Relaxed structures: F-43m GaP(110) on P-3m1 Mg3Nb6O11(11-20)

4 cells of GaP(110) on 1 of Mg3Nb6O11(11-20), with [1-10] along [0001]; the film is strained by −3.1% and −3.9% in the plane and +2.4% along its normal. The learned potential PET-MAD placed the film on the substrate, for up to three pairs of terminations. DFT then relaxed up to 6 Å on each side of the interface, with the rest of the substrate held and the rest of the film rigid, and the same atoms of each slab alone.

The interface (40 Ga, 24 Mg, 48 Nb, 88 O and 40 P atoms), relaxed in r2SCAN+rVV10:
240
Lattice="7.4452 0 0 0 10.4464 0 0 0 57.6" pbc="T T F"
O 3.36 2.787 6.929
O 1.519 9.88 6.962
O 5.851 6.064 7.152
Nb 2.561 0.895 7.357
Nb 4.476 4.547 7.362
O 1.063 1.83 8.341
Mg 0.649 8.715 8.33
O 6.064 3.672 8.363
Mg 7.358 5.335 8.445
O 3.892 0.141 8.522
O 1.22 6.824 8.459
Mg 6.628 1.854 8.608
O 6.133 8.717 8.581
Nb 5.04 6.979 8.675
Nb 2.539 3.366 8.761
Nb 2.537 6.091 9.68
O 1.142 4.41 9.771
O 3.629 7.898 9.894
Nb 4.819 4.478 9.971
O 6.176 6.076 9.989
Nb 2.508 0.838 10.069
O 6.153 0.839 10.142
Nb 4.882 9.645 10.077
O 1.285 9.654 10.069
O 3.724 2.655 10.169
O 1.466 6.941 11.446
O 1.283 1.658 11.508
Mg 0.563 3.521 11.519
O 6.056 3.477 11.506
O 3.673 5.275 11.509
O 6.172 8.821 11.524
Nb 2.594 8.85 11.503
Mg 0.002 10.436 11.522
Nb 4.865 1.597 11.581
Mg 6.956 7.014 11.575
Nb 2.581 0.807 12.919
O 6.161 0.816 12.934
O 1.284 9.631 12.934
Nb 4.864 9.64 12.919
O 3.723 2.612 13.029
O 3.723 7.835 13.029
O 1.284 4.408 13.125
Nb 4.864 4.416 13.14
Nb 2.581 6.03 13.14
O 6.161 6.039 13.125
O 3.723 0 14.537
O 1.393 1.741 14.537
Mg 6.878 1.741 14.537
Nb 2.581 3.61 14.537
O 6.161 3.592 14.537
Mg 0 5.223 14.537
Nb 4.864 6.837 14.537
O 1.284 6.854 14.537
Mg 0.567 8.705 14.537
O 6.053 8.705 14.537
O 1.284 4.408 15.95
Nb 4.864 4.416 15.935
Nb 2.581 6.03 15.935
O 6.161 6.039 15.95
O 3.723 2.612 16.045
O 3.723 7.835 16.045
O 6.161 0.816 16.14
O 1.284 9.631 16.14
Nb 2.581 0.807 16.155
Nb 4.864 9.64 16.155
Mg 0 0 17.553
O 1.284 1.631 17.553
Nb 4.864 1.614 17.553
Mg 0.567 3.482 17.553
O 6.053 3.482 17.553
O 3.723 5.223 17.553
O 1.393 6.964 17.553
Mg 6.878 6.964 17.553
Nb 2.581 8.833 17.553
O 6.161 8.815 17.553
Nb 2.581 0.807 18.95
O 6.161 0.816 18.965
O 1.284 9.631 18.965
Nb 4.864 9.64 18.95
O 3.723 2.612 19.061
O 3.723 7.835 19.061
O 1.284 4.408 19.156
Nb 4.864 4.416 19.171
Nb 2.581 6.03 19.171
O 6.161 6.039 19.156
O 3.723 0 20.568
O 1.393 1.741 20.568
Mg 6.878 1.741 20.568
Nb 2.581 3.61 20.568
O 6.161 3.592 20.568
Mg 0 5.223 20.568
Nb 4.864 6.837 20.568
O 1.284 6.854 20.568
Mg 0.567 8.705 20.568
O 6.053 8.705 20.568
O 1.284 4.408 21.981
Nb 4.864 4.416 21.966
Nb 2.581 6.03 21.966
O 6.161 6.039 21.981
O 3.723 2.612 22.076
O 3.723 7.835 22.076
Nb 2.581 0.807 22.187
O 6.161 0.816 22.172
O 1.284 9.631 22.172
Nb 4.864 9.64 22.187
Mg 0 0 23.584
O 1.284 1.631 23.584
Nb 4.864 1.614 23.584
Mg 0.567 3.482 23.584
O 6.053 3.482 23.584
O 3.723 5.223 23.584
O 1.393 6.964 23.584
Mg 6.878 6.964 23.584
Nb 2.581 8.833 23.584
O 6.161 8.815 23.584
Nb 2.581 0.807 24.982
O 6.161 0.816 24.997
O 1.284 9.631 24.997
Nb 4.864 9.64 24.982
O 3.723 2.612 25.092
O 3.723 7.835 25.092
O 1.284 4.408 25.187
Nb 4.864 4.416 25.202
Nb 2.581 6.03 25.202
O 6.161 6.039 25.187
Mg 6.947 1.792 26.506
O 1.451 1.748 26.613
Nb 2.596 3.616 26.616
O 6.15 3.619 26.629
Mg 7.436 5.221 26.628
Nb 4.866 6.836 26.59
O 1.258 6.859 26.574
Mg 0.53 8.717 26.56
O 6.034 8.658 26.582
O 3.691 10.442 26.551
O 6.131 0.741 27.917
O 1.298 4.408 28.048
Nb 2.551 6.059 27.969
Nb 4.867 4.463 28.09
O 6.157 6.093 28.07
O 3.706 7.804 28.078
O 1.277 9.633 28.124
O 3.708 2.68 28.157
Nb 4.861 9.607 28.196
Nb 2.559 0.824 28.3
Nb 5.225 1.703 29.293
Nb 2.518 8.851 29.382
O 1.421 1.639 29.628
O 6.133 3.539 29.59
O 3.676 5.292 29.621
Mg 0.637 3.401 29.671
O 1.313 6.902 29.686
Mg 6.741 7.073 29.714
O 5.814 8.759 29.731
O 6.215 0.863 30.718
Mg 0.651 0.405 30.921
Nb 4.5 10.172 30.852
Nb 2.353 5.84 30.967
O 1.691 4.14 31.326
O 2.241 9.513 31.299
P 3.921 1.687 32.607
P 3.883 6.947 32.577
P 0.167 6.963 32.556
Ga 5.794 8.618 32.661
Ga 2.017 8.373 32.859
P 0.3 1.72 32.989
Ga 2.104 3.084 32.982
Ga 5.791 2.831 33.182
Ga 0.209 5.87 34.658
Ga 3.934 5.868 34.73
Ga 3.993 0.584 34.756
P 2.09 4.508 34.802
P 5.79 4.488 34.781
P 2.124 9.646 34.812
Ga 0.218 0.495 34.941
P 5.805 9.584 34.851
P 0.226 7.04 36.731
P 3.943 1.838 36.75
P 0.224 1.862 36.813
Ga 2.091 3.216 36.772
Ga 5.796 3.211 36.781
P 3.961 7.047 36.764
Ga 2.097 8.392 36.79
Ga 5.814 8.405 36.819
Ga 0.224 0.586 38.749
Ga 3.947 0.586 38.749
P 2.086 4.458 38.749
P 5.809 4.458 38.749
Ga 0.224 5.809 38.749
Ga 3.947 5.809 38.749
P 2.086 9.681 38.749
P 5.809 9.681 38.749
P 0.225 1.847 40.715
P 3.948 1.847 40.715
Ga 2.085 3.197 40.715
Ga 5.808 3.197 40.715
P 0.225 7.07 40.715
P 3.948 7.07 40.715
Ga 2.085 8.421 40.715
Ga 5.808 8.421 40.715
Ga 0.224 0.586 42.682
Ga 3.947 0.586 42.682
P 2.086 4.458 42.682
P 5.809 4.458 42.682
Ga 0.224 5.809 42.682
Ga 3.947 5.809 42.682
P 2.086 9.681 42.682
P 5.809 9.681 42.682
P 0.225 1.847 44.649
P 3.948 1.847 44.649
Ga 2.085 3.197 44.648
Ga 5.808 3.197 44.648
P 0.225 7.07 44.649
P 3.948 7.07 44.649
Ga 2.085 8.421 44.648
Ga 5.808 8.421 44.648
Ga 0.228 0.563 46.581
Ga 3.95 0.563 46.581
P 2.088 4.431 46.634
P 5.811 4.431 46.634
Ga 0.228 5.786 46.581
Ga 3.95 5.786 46.581
P 2.088 9.654 46.634
P 5.811 9.654 46.634
P 0.23 1.838 48.54
P 3.952 1.838 48.54
P 0.23 7.061 48.54
P 3.952 7.061 48.54
Ga 2.092 3.197 48.661
Ga 5.814 3.197 48.661
Ga 2.092 8.42 48.661
Ga 5.814 8.42 48.661
Ga 0.225 0.198 50.156
Ga 3.947 0.198 50.156
Ga 0.225 5.421 50.156
Ga 3.947 5.421 50.156
P 2.087 4.267 50.784
P 5.81 4.267 50.784
P 2.087 9.49 50.784
P 5.81 9.49 50.784

The strained slab of F-43m GaP(110) alone (40 Ga and 40 P atoms), relaxed in r2SCAN+rVV10:
80
Lattice="7.4452 0 0 0 10.4464 0 0 0 32" pbc="T T F"
P 0.109 1.654 6.894
P 3.831 1.654 6.894
P 0.109 6.878 6.895
P 3.831 6.877 6.894
Ga 1.97 2.808 7.535
Ga 5.692 2.808 7.535
Ga 1.97 8.031 7.535
Ga 5.692 8.032 7.535
Ga 0.109 0.601 9.021
Ga 3.831 0.6 9.021
Ga 0.109 5.824 9.021
Ga 3.831 5.824 9.021
P 1.97 4.456 9.142
P 5.693 4.456 9.142
P 1.97 9.68 9.142
P 5.693 9.68 9.142
P 0.109 1.82 11.054
P 3.831 1.82 11.054
Ga 1.97 3.181 11.107
Ga 5.693 3.181 11.107
P 0.109 7.044 11.054
P 3.831 7.044 11.055
Ga 1.97 8.404 11.107
Ga 5.692 8.405 11.107
Ga 0.108 0.583 13.049
Ga 3.831 0.583 13.049
P 1.971 4.456 13.049
P 5.693 4.456 13.049
Ga 0.108 5.806 13.049
Ga 3.831 5.806 13.049
P 1.971 9.679 13.049
P 5.693 9.679 13.049
P 0.109 1.844 15.016
P 3.832 1.844 15.016
Ga 1.97 3.195 15.015
Ga 5.692 3.195 15.015
P 0.109 7.067 15.016
P 3.832 7.067 15.016
Ga 1.97 8.418 15.015
Ga 5.692 8.418 15.015
Ga 0.108 0.583 16.982
Ga 3.831 0.583 16.982
P 1.971 4.456 16.982
P 5.693 4.456 16.982
Ga 0.108 5.806 16.982
Ga 3.831 5.806 16.982
P 1.971 9.679 16.982
P 5.693 9.679 16.982
P 0.109 1.844 18.949
P 3.832 1.844 18.949
Ga 1.97 3.195 18.949
Ga 5.692 3.195 18.949
P 0.109 7.067 18.949
P 3.832 7.067 18.949
Ga 1.97 8.418 18.949
Ga 5.692 8.418 18.949
Ga 0.112 0.56 20.881
Ga 3.835 0.56 20.881
P 1.972 4.428 20.934
P 5.695 4.428 20.934
Ga 0.112 5.783 20.881
Ga 3.835 5.783 20.881
P 1.972 9.651 20.934
P 5.695 9.651 20.934
P 0.114 1.835 22.84
P 3.837 1.835 22.84
P 0.114 7.059 22.84
P 3.837 7.059 22.84
Ga 1.976 3.194 22.961
Ga 5.699 3.194 22.961
Ga 1.976 8.417 22.961
Ga 5.699 8.417 22.961
Ga 0.109 0.195 24.456
Ga 3.832 0.195 24.456
Ga 0.109 5.418 24.456
Ga 3.832 5.418 24.456
P 1.971 4.264 25.084
P 5.694 4.264 25.084
P 1.971 9.488 25.084
P 5.694 9.488 25.084

The interface (40 Ga, 24 Mg, 48 Nb, 88 O and 40 P atoms), relaxed in r2SCAN+rVV10:
240
Lattice="7.4452 0 0 0 10.4464 0 0 0 57.6" pbc="T T F"
O 3.658 7.537 6.873
O 6.108 5.948 7.097
Nb 2.503 5.977 7.108
O 1.209 4.414 7.158
Nb 4.928 4.416 7.183
Nb 4.832 6.92 8.328
O 1.42 1.797 8.503
O 6.13 3.493 8.491
Nb 2.464 3.58 8.466
Mg 7.411 5.221 8.513
O 1.257 6.822 8.476
O 6.076 8.611 8.58
O 3.76 0.022 8.662
Mg 0.495 8.549 8.748
Mg 7.008 1.827 8.765
O 1.292 4.392 9.923
Nb 4.828 4.425 9.86
Nb 2.607 6.022 9.87
O 6.141 6.022 9.869
Nb 2.61 0.809 10.004
O 3.705 2.615 10.018
O 3.736 7.825 9.969
Nb 4.866 9.627 10.022
O 6.185 0.785 10.124
O 1.282 9.648 10.096
O 1.264 1.629 11.508
Nb 4.85 1.601 11.514
Mg 0.564 3.468 11.547
O 6.044 3.484 11.479
O 3.733 5.238 11.49
Mg 6.85 6.945 11.49
O 1.388 6.967 11.469
Nb 2.601 8.847 11.512
O 6.181 8.809 11.527
Mg 0.005 10.434 11.537
Nb 2.581 0.807 12.899
O 6.161 0.816 12.914
O 1.284 9.631 12.914
Nb 4.864 9.64 12.899
O 3.723 2.612 13.01
O 3.723 7.835 13.01
O 1.284 4.408 13.105
Nb 4.864 4.416 13.12
Nb 2.581 6.03 13.12
O 6.161 6.039 13.105
O 3.723 0 14.518
O 1.393 1.741 14.518
Mg 6.878 1.741 14.518
Nb 2.581 3.61 14.518
O 6.161 3.592 14.518
Mg 0 5.223 14.518
Nb 4.864 6.837 14.518
O 1.284 6.854 14.518
Mg 0.567 8.705 14.518
O 6.053 8.705 14.518
O 1.284 4.408 15.93
Nb 4.864 4.416 15.915
Nb 2.581 6.03 15.915
O 6.161 6.039 15.93
O 3.723 2.612 16.025
O 3.723 7.835 16.025
Nb 2.581 0.807 16.136
O 6.161 0.816 16.121
O 1.284 9.631 16.121
Nb 4.864 9.64 16.136
Mg 0 0 17.533
O 1.284 1.631 17.533
Nb 4.864 1.614 17.533
Mg 0.567 3.482 17.533
O 6.053 3.482 17.533
O 3.723 5.223 17.533
O 1.393 6.964 17.533
Mg 6.878 6.964 17.533
Nb 2.581 8.833 17.533
O 6.161 8.815 17.533
Nb 2.581 0.807 18.931
O 6.161 0.816 18.946
O 1.284 9.631 18.946
Nb 4.864 9.64 18.931
O 3.723 2.612 19.041
O 3.723 7.835 19.041
O 1.284 4.408 19.136
O 6.161 6.039 19.136
Nb 4.864 4.416 19.151
Nb 2.581 6.03 19.151
O 3.723 0 20.549
O 1.393 1.741 20.549
Mg 6.878 1.741 20.549
Nb 2.581 3.61 20.549
O 6.161 3.592 20.549
Mg 0 5.223 20.549
Nb 4.864 6.837 20.549
O 1.284 6.854 20.549
Mg 0.567 8.705 20.549
O 6.053 8.705 20.549
Nb 4.864 4.416 21.946
Nb 2.581 6.03 21.946
O 1.284 4.408 21.961
O 6.161 6.039 21.961
O 3.723 2.612 22.057
O 3.723 7.835 22.057
Nb 2.581 0.807 22.167
O 6.161 0.816 22.152
O 1.284 9.631 22.152
Nb 4.864 9.64 22.167
Mg 0 0 23.564
O 1.284 1.631 23.564
Nb 4.864 1.614 23.564
Mg 0.567 3.482 23.564
O 6.053 3.482 23.564
O 3.723 5.223 23.564
O 1.393 6.964 23.564
Mg 6.878 6.964 23.564
Nb 2.581 8.833 23.564
O 6.161 8.815 23.564
Nb 2.581 0.807 24.962
O 6.161 0.816 24.977
O 1.284 9.631 24.977
Nb 4.864 9.64 24.962
O 3.723 2.612 25.072
O 3.723 7.835 25.072
O 1.284 4.408 25.168
Nb 4.864 4.416 25.183
Nb 2.581 6.03 25.183
O 6.161 6.039 25.168
O 6.178 3.583 26.505
O 1.262 6.829 26.54
O 6.054 8.658 26.532
O 1.413 1.728 26.598
Mg 6.887 1.729 26.588
Nb 2.578 3.581 26.559
Mg 7.442 5.205 26.583
Nb 4.875 6.84 26.552
Mg 0.567 8.674 26.556
O 3.722 10.423 26.563
O 1.274 4.362 28.032
O 6.154 6.012 28.012
O 6.186 0.701 28.102
O 3.713 2.569 28.064
Nb 4.941 4.307 28.066
Nb 2.506 6.026 28.054
O 3.75 7.777 28.079
O 1.33 9.614 28.115
Nb 2.62 0.778 28.209
Nb 4.876 9.585 28.172
O 3.783 5.242 29.25
O 6.14 3.27 29.263
O 1.299 7.024 29.36
Nb 2.518 8.745 29.523
O 6.181 8.745 29.523
Mg 0.029 10.397 29.538
O 1.33 1.582 29.625
Nb 4.913 1.553 29.599
Mg 0.56 3.382 29.613
Mg 6.83 6.92 29.635
O 6.225 0.786 30.831
O 1.29 9.474 30.858
Nb 2.637 0.734 30.992
Nb 5.033 9.62 31.015
O 3.927 2.259 31.253
P 6.605 4.532 32.321
Ga 4.612 7.497 32.543
P 2.8 4.773 32.56
Ga 4.596 3.335 32.709
Ga 1.166 8.742 32.931
P 3.288 9.642 32.968
Ga 1.036 3.441 33.096
P 6.425 9.246 33.091
Ga 6.69 5.613 34.571
Ga 6.562 0.425 34.706
P 1.065 1.722 34.661
P 4.83 1.96 34.664
P 1.087 7.026 34.663
Ga 2.846 5.549 34.788
P 4.744 6.829 34.759
Ga 3.068 0.514 34.859
P 6.695 4.411 36.639
Ga 1.041 2.973 36.695
Ga 4.831 3.068 36.714
P 2.899 4.313 36.738
Ga 1.027 8.241 36.67
Ga 4.802 8.225 36.666
P 2.925 9.583 36.72
P 6.629 9.633 36.701
Ga 2.925 0.406 38.662
Ga 6.647 0.406 38.662
P 1.064 1.757 38.663
P 4.787 1.757 38.663
Ga 2.925 5.63 38.662
Ga 6.647 5.63 38.662
P 1.064 6.98 38.663
P 4.787 6.98 38.663
Ga 1.063 3.018 40.629
Ga 4.786 3.018 40.629
P 2.926 4.369 40.629
P 6.648 4.369 40.629
Ga 1.063 8.241 40.629
Ga 4.786 8.241 40.629
P 2.926 9.592 40.629
P 6.648 9.592 40.629
Ga 2.925 0.406 42.595
Ga 6.647 0.406 42.595
P 1.064 1.757 42.596
P 4.787 1.757 42.596
Ga 2.925 5.63 42.595
Ga 6.647 5.63 42.595
P 1.064 6.98 42.596
P 4.787 6.98 42.596
Ga 1.063 3.018 44.562
Ga 4.786 3.018 44.562
P 2.926 4.369 44.562
P 6.648 4.369 44.562
Ga 1.063 8.241 44.562
Ga 4.786 8.241 44.562
P 2.926 9.592 44.562
P 6.648 9.592 44.562
Ga 2.928 0.43 46.495
Ga 6.651 0.43 46.495
P 1.066 1.785 46.547
P 4.789 1.785 46.547
Ga 2.928 5.653 46.495
Ga 6.651 5.653 46.495
P 1.066 7.008 46.547
P 4.789 7.008 46.547
P 2.93 4.377 48.454
P 6.653 4.377 48.454
P 2.93 9.601 48.454
P 6.653 9.601 48.454
Ga 1.07 3.019 48.575
Ga 4.792 3.019 48.575
Ga 1.07 8.242 48.575
Ga 4.792 8.242 48.575
Ga 2.925 0.794 50.07
Ga 6.648 0.794 50.07
Ga 2.925 6.018 50.07
Ga 6.648 6.018 50.07
P 1.065 1.948 50.698
P 4.787 1.948 50.698
P 1.065 7.172 50.698
P 4.787 7.172 50.698
